Relaxed crystal structures

CuBe2AlTe4 (P-42m), relaxed in r2SCAN+rVV10:
{"group": "P-42m", "cell": {"a": 5.816, "c": 5.842}, "sites": [["Cu", "1a", 0, 0, 0], ["Al", "1d", 0.5, 0.5, 0], ["Be", "2f", 0.5, 0, 0.5], ["Te", "4n", 0.2435, 0.2435, 0.2659]]}

Cu2ZnHfTe4 (P-42m), relaxed in r2SCAN+rVV10:
{"group": "P-42m", "cell": {"a": 5.963, "c": 6.133}, "sites": [["Hf", "1a", 0, 0, 0], ["Zn", "1c", 0, 0, 0.5], ["Cu", "2e", 0.5, 0, 0], ["Te", "4n", 0.265, 0.265, 0.2552]]}
